Relaxed structures: F-43m TiPtSn(100) on I-4 Cu2ZnGeTe4(100)

4 cells of TiPtSn(100) on 1 of Cu2ZnGeTe4(100), with [010] along [010]; the film is strained by −3.0% and −3.5% in the plane and +3.6% along its normal. The learned potential PET-MAD placed the film on the substrate, for up to three pairs of terminations. DFT then relaxed up to 6 Å on each side of the interface, with the rest of the substrate held and the rest of the film rigid, and the same atoms of each slab alone.

The interface (16 Cu, 8 Ge, 32 Pt, 32 Sn, 32 Te, 32 Ti and 8 Zn atoms), relaxed in r2SCAN+rVV10:
160
Lattice="5.9938 0 0 0 11.93 0 0 0 64" pbc="T T F"
Te 0.993 11.089 7.038
Te 4.999 1.145 7.243
Ge 0.539 3.12 8.466
Zn 2.905 0.108 8.692
Cu 0.443 9.621 8.96
Cu 3.014 5.899 9.472
Te 4.635 4.226 10.11
Te 1.389 7.577 10.11
Te 4.413 10.474 10.193
Te 1.523 1.527 10.358
Cu 3.034 3.007 11.748
Zn 5.919 5.911 11.67
Ge 2.985 8.943 11.74
Cu 5.96 11.893 11.663
Te 4.501 1.475 13.141
Te 1.565 4.49 13.214
Te 1.432 10.455 13.202
Te 4.489 7.44 13.274
Zn 2.997 0 14.706
Ge 0 2.983 14.706
Cu 2.997 5.965 14.706
Cu 0 8.947 14.706
Te 1.504 7.44 16.138
Te 4.429 4.49 16.199
Te 4.562 10.455 16.21
Te 1.493 1.475 16.271
Cu 0 0 17.703
Cu 2.997 2.983 17.703
Zn 0 5.965 17.703
Ge 2.997 8.947 17.703
Te 4.501 1.475 19.135
Te 1.565 4.49 19.207
Te 1.432 10.455 19.196
Te 4.489 7.44 19.268
Zn 2.997 0 20.7
Ge 0 2.983 20.7
Cu 2.997 5.965 20.7
Cu 0 8.947 20.7
Te 1.504 7.44 22.132
Te 4.429 4.49 22.192
Te 4.562 10.455 22.204
Te 1.493 1.475 22.265
Cu 0 0 23.697
Cu 2.997 2.983 23.697
Zn 0 5.965 23.697
Ge 2.997 8.947 23.697
Te 4.501 1.475 25.129
Te 1.565 4.49 25.201
Te 1.432 10.455 25.189
Te 4.489 7.44 25.262
Ge 5.96 2.978 26.696
Cu 3.007 5.953 26.699
Cu 5.894 9.007 26.703
Zn 3.165 11.824 26.702
Te 1.553 7.609 28.028
Te 4.231 4.26 28.148
Te 1.438 1.264 28.17
Te 4.609 10.474 28.443
Zn 5.889 5.99 29.086
Cu 0.663 11.248 29.836
Ge 2.637 9.366 29.913
Te 1.109 4.077 30.594
Cu 1.461 1.542 30.711
Te 4.257 7.308 30.707
Pt 2.449 11.182 31.675
Pt 2.793 5.513 32.008
Sn 1.003 1.069 33.214
Sn 4.271 9.861 33.175
Ti 4.053 0.876 33.324
Sn 4.309 3.807 33.292
Ti 1.193 3.942 33.283
Sn 1.135 7.056 33.318
Ti 4.295 7.027 33.403
Ti 1.17 9.909 33.366
Pt 2.669 2.38 34.905
Pt 5.706 5.434 34.942
Pt 2.71 8.491 34.95
Pt 5.651 11.427 34.909
Ti 1.182 0.962 36.509
Sn 4.186 0.979 36.529
Sn 1.211 3.938 36.504
Ti 4.182 3.948 36.489
Ti 1.206 6.944 36.505
Sn 4.194 6.938 36.516
Sn 1.172 9.938 36.52
Ti 4.189 9.939 36.514
Pt 5.687 2.467 38.11
Pt 2.69 5.449 38.11
Pt 5.687 8.432 38.11
Pt 2.69 11.414 38.11
Sn 1.191 0.976 39.708
Ti 4.188 0.977 39.709
Ti 1.191 3.959 39.709
Sn 4.188 3.958 39.708
Sn 1.191 6.941 39.708
Ti 4.188 6.942 39.709
Ti 1.191 9.924 39.709
Sn 4.188 9.923 39.708
Pt 2.69 2.467 41.31
Pt 5.687 5.449 41.31
Pt 2.69 8.432 41.31
Pt 5.687 11.414 41.31
Ti 1.191 0.977 42.91
Sn 4.188 0.976 42.908
Sn 1.191 3.958 42.908
Ti 4.188 3.959 42.91
Ti 1.191 6.942 42.91
Sn 4.188 6.941 42.908
Sn 1.191 9.923 42.908
Ti 4.188 9.924 42.91
Pt 5.687 2.467 44.511
Pt 2.69 5.449 44.511
Pt 5.687 8.432 44.511
Pt 2.69 11.414 44.511
Sn 1.191 0.976 46.109
Ti 4.188 0.977 46.11
Ti 1.191 3.959 46.11
Sn 4.188 3.958 46.109
Sn 1.191 6.941 46.109
Ti 4.188 6.942 46.11
Ti 1.191 9.924 46.11
Sn 4.188 9.923 46.109
Pt 2.69 2.467 47.711
Pt 5.687 5.449 47.711
Pt 2.69 8.432 47.711
Pt 5.687 11.414 47.711
Ti 1.191 0.977 49.31
Sn 4.188 0.976 49.309
Sn 1.191 3.958 49.309
Ti 4.188 3.959 49.31
Ti 1.191 6.942 49.31
Sn 4.188 6.941 49.309
Sn 1.191 9.923 49.309
Ti 4.188 9.924 49.31
Pt 5.687 2.467 50.911
Pt 2.69 5.449 50.911
Pt 5.687 8.432 50.911
Pt 2.69 11.414 50.911
Sn 1.192 0.974 52.477
Ti 4.187 0.975 52.533
Ti 1.192 3.958 52.533
Sn 4.187 3.959 52.478
Sn 1.192 6.939 52.477
Ti 4.187 6.94 52.533
Ti 1.192 9.923 52.533
Sn 4.187 9.924 52.478
Pt 2.688 2.467 54.109
Pt 5.684 5.449 54.11
Pt 2.688 8.432 54.109
Pt 5.684 11.414 54.11
Ti 1.081 1.086 55.528
Ti 4.288 3.855 55.532
Ti 1.081 7.051 55.528
Ti 4.288 9.82 55.532
Sn 3.947 0.743 55.914
Sn 1.425 4.197 55.914
Sn 3.947 6.708 55.914
Sn 1.425 10.162 55.914
Pt 5.685 2.471 56.978
Pt 5.685 8.436 56.978

The strained slab of F-43m TiPtSn(100) alone (32 Pt, 32 Sn and 32 Ti atoms), relaxed in r2SCAN+rVV10:
96
Lattice="5.9938 0 0 0 11.93 0 0 0 38.4" pbc="T T F"
Pt 2.682 5.459 6.7
Pt 2.682 11.424 6.7
Sn 1.011 1.158 7.868
Sn 4.354 3.794 7.868
Sn 1.011 7.123 7.868
Sn 4.354 9.759 7.868
Ti 4.141 0.946 8.102
Ti 1.223 4.006 8.102
Ti 4.141 6.911 8.102
Ti 1.223 9.971 8.102
Pt 2.682 2.476 9.635
Pt 5.679 5.458 9.634
Pt 2.682 8.441 9.635
Pt 5.679 11.423 9.634
Ti 1.187 0.981 11.182
Sn 4.183 0.988 11.223
Sn 1.181 3.965 11.223
Ti 4.177 3.971 11.182
Ti 1.187 6.946 11.182
Sn 4.183 6.953 11.223
Sn 1.181 9.93 11.223
Ti 4.177 9.936 11.182
Pt 5.679 2.476 12.801
Pt 2.682 5.459 12.801
Pt 5.679 8.441 12.801
Pt 2.682 11.424 12.801
Sn 1.183 0.985 14.399
Ti 4.181 0.986 14.4
Ti 1.184 3.969 14.4
Sn 4.18 3.968 14.399
Sn 1.183 6.95 14.399
Ti 4.181 6.951 14.4
Ti 1.184 9.934 14.4
Sn 4.18 9.933 14.399
Pt 2.682 2.476 16.001
Pt 5.679 5.459 16.001
Pt 2.682 8.441 16.001
Pt 5.679 11.424 16.001
Ti 1.184 0.986 17.601
Sn 4.18 0.985 17.599
Sn 1.183 3.968 17.599
Ti 4.181 3.969 17.601
Ti 1.184 6.951 17.601
Sn 4.18 6.95 17.599
Sn 1.183 9.933 17.599
Ti 4.181 9.934 17.601
Pt 5.679 2.476 19.202
Pt 2.682 5.459 19.202
Pt 5.679 8.441 19.202
Pt 2.682 11.424 19.202
Sn 1.183 0.985 20.8
Ti 4.181 0.986 20.801
Ti 1.184 3.969 20.801
Sn 4.18 3.968 20.8
Sn 1.183 6.95 20.8
Ti 4.181 6.951 20.801
Ti 1.184 9.934 20.801
Sn 4.18 9.933 20.8
Pt 2.682 2.476 22.402
Pt 5.679 5.459 22.402
Pt 2.682 8.441 22.402
Pt 5.679 11.424 22.402
Ti 1.184 0.986 24.001
Sn 4.18 0.985 24
Sn 1.183 3.968 24
Ti 4.181 3.969 24.001
Ti 1.184 6.951 24.001
Sn 4.18 6.95 24
Sn 1.183 9.933 24
Ti 4.181 9.934 24.001
Pt 5.679 2.476 25.602
Pt 2.682 5.459 25.602
Pt 5.679 8.441 25.602
Pt 2.682 11.424 25.602
Sn 1.184 0.983 27.168
Ti 4.18 0.984 27.224
Ti 1.184 3.967 27.224
Sn 4.179 3.969 27.169
Sn 1.184 6.948 27.168
Ti 4.18 6.949 27.224
Ti 1.184 9.932 27.224
Sn 4.179 9.934 27.169
Pt 2.68 2.476 28.8
Pt 5.677 5.458 28.801
Pt 2.68 8.441 28.8
Pt 5.677 11.423 28.801
Ti 1.073 1.095 30.219
Ti 4.28 3.864 30.223
Ti 1.073 7.06 30.219
Ti 4.28 9.829 30.223
Sn 3.94 0.752 30.605
Sn 1.417 4.207 30.605
Sn 3.94 6.717 30.605
Sn 1.417 10.171 30.605
Pt 5.677 2.481 31.67
Pt 5.677 8.445 31.67

The interface (16 Cu, 8 Ge, 32 Pt, 32 Sn, 32 Te, 32 Ti and 8 Zn atoms), relaxed in r2SCAN+rVV10:
160
Lattice="5.9938 0 0 0 11.93 0 0 0 64" pbc="T T F"
Te 1.257 4.609 7.219
Te 4.768 1.416 7.256
Ge 0.028 3.064 8.789
Cu 2.703 5.321 9.04
Zn 3.227 0.761 9.078
Cu 0.016 8.982 9.982
Te 1.702 7.307 10.362
Te 4.277 10.586 10.426
Te 4.49 4.423 10.489
Te 1.372 1.569 10.57
Zn 0.014 5.985 11.947
Cu 5.935 11.85 11.933
Cu 2.991 2.973 11.977
Ge 2.981 8.937 12.009
Te 4.501 1.475 13.411
Te 1.565 4.49 13.484
Te 4.489 7.44 13.544
Te 1.432 10.455 13.472
Zn 2.997 0 14.976
Ge 0 2.983 14.976
Cu 2.997 5.965 14.976
Cu 0 8.947 14.976
Te 1.504 7.44 16.408
Te 1.493 1.475 16.541
Te 4.429 4.49 16.469
Te 4.562 10.455 16.48
Cu 0 0 17.973
Cu 2.997 2.983 17.973
Zn 0 5.965 17.973
Ge 2.997 8.947 17.973
Te 4.501 1.475 19.405
Te 1.565 4.49 19.477
Te 4.489 7.44 19.538
Te 1.432 10.455 19.466
Zn 2.997 0 20.97
Ge 0 2.983 20.97
Cu 2.997 5.965 20.97
Cu 0 8.947 20.97
Te 1.504 7.44 22.402
Te 1.493 1.475 22.535
Te 4.429 4.49 22.462
Te 4.562 10.455 22.474
Cu 0 0 23.967
Cu 2.997 2.983 23.967
Zn 0 5.965 23.967
Ge 2.997 8.947 23.967
Te 4.501 1.475 25.399
Te 1.565 4.49 25.471
Te 4.489 7.44 25.532
Te 1.432 10.455 25.459
Cu 5.973 8.968 26.898
Zn 2.81 0.205 26.962
Ge 5.984 2.988 27.02
Cu 3.187 5.756 27.023
Te 1.478 7.303 28.107
Te 4.563 10.668 28.191
Te 1.442 1.61 28.74
Te 4.578 4.394 28.775
Ge 2.94 9.024 29.355
Cu 5.304 0.544 30.028
Zn 0.859 5.499 30.17
Cu 3.679 2.395 30.373
Te 4.665 7.571 30.616
Te 1.227 10.494 30.637
Pt 3.341 0.162 31.671
Pt 2.819 5.838 31.734
Sn 1.555 1.586 33.013
Sn 4.611 4.378 33.005
Ti 4.696 1.57 33.121
Sn 1.363 7.602 33.119
Sn 4.717 10.33 33.118
Ti 1.48 4.398 33.192
Ti 1.695 10.502 33.245
Ti 4.455 7.376 33.262
Pt 0.131 0.017 34.746
Pt 3.085 2.976 34.758
Pt 0.043 5.934 34.77
Pt 3.07 8.933 34.783
Ti 1.595 1.495 36.337
Sn 4.587 1.479 36.339
Ti 4.568 4.452 36.34
Ti 1.572 7.429 36.344
Ti 4.581 10.448 36.334
Sn 1.578 4.462 36.351
Sn 4.574 7.449 36.377
Sn 1.576 10.434 36.371
Pt 0.082 2.974 37.95
Pt 3.079 5.956 37.95
Pt 0.082 8.938 37.95
Pt 3.079 11.921 37.95
Sn 1.579 1.483 39.549
Ti 4.577 1.484 39.55
Ti 1.58 4.466 39.55
Sn 4.576 4.465 39.549
Sn 1.579 7.448 39.549
Ti 4.577 7.449 39.55
Ti 1.58 10.431 39.55
Sn 4.576 10.43 39.549
Pt 3.079 2.974 41.151
Pt 0.082 5.956 41.151
Pt 3.079 8.938 41.151
Pt 0.082 11.921 41.151
Sn 4.576 1.483 42.749
Sn 1.579 4.465 42.749
Sn 4.576 7.448 42.749
Sn 1.579 10.43 42.749
Ti 1.58 1.484 42.75
Ti 4.577 4.466 42.75
Ti 1.58 7.449 42.75
Ti 4.577 10.431 42.75
Pt 0.082 2.974 44.351
Pt 3.079 5.956 44.351
Pt 0.082 8.938 44.351
Pt 3.079 11.921 44.351
Sn 1.579 1.483 45.949
Sn 4.576 4.465 45.949
Sn 1.579 7.448 45.949
Sn 4.576 10.43 45.949
Ti 4.577 1.484 45.95
Ti 1.58 4.466 45.95
Ti 4.577 7.449 45.95
Ti 1.58 10.431 45.95
Pt 3.079 2.974 47.551
Pt 0.082 5.956 47.551
Pt 3.079 8.938 47.551
Pt 0.082 11.921 47.551
Sn 4.576 1.483 49.15
Sn 1.579 4.465 49.15
Sn 4.576 7.448 49.15
Sn 1.579 10.43 49.15
Ti 1.58 1.484 49.151
Ti 4.577 4.466 49.151
Ti 1.58 7.449 49.151
Ti 4.577 10.431 49.151
Pt 0.082 2.974 50.752
Pt 3.079 5.956 50.752
Pt 0.082 8.938 50.752
Pt 3.079 11.921 50.752
Sn 1.581 1.481 52.317
Sn 4.576 4.466 52.318
Sn 1.581 7.446 52.317
Sn 4.576 10.431 52.318
Ti 4.576 1.481 52.373
Ti 1.58 4.465 52.373
Ti 4.576 7.446 52.373
Ti 1.58 10.43 52.373
Pt 3.076 2.973 53.95
Pt 3.076 8.938 53.95
Pt 0.079 5.956 53.951
Pt 0.079 11.921 53.951
Ti 1.469 1.592 55.368
Ti 4.677 4.362 55.372
Ti 1.469 7.558 55.368
Ti 4.677 10.327 55.372
Sn 4.336 1.25 55.754
Sn 1.813 4.704 55.754
Sn 4.336 7.215 55.754
Sn 1.813 10.669 55.754
Pt 0.08 2.978 56.819
Pt 0.08 8.943 56.819
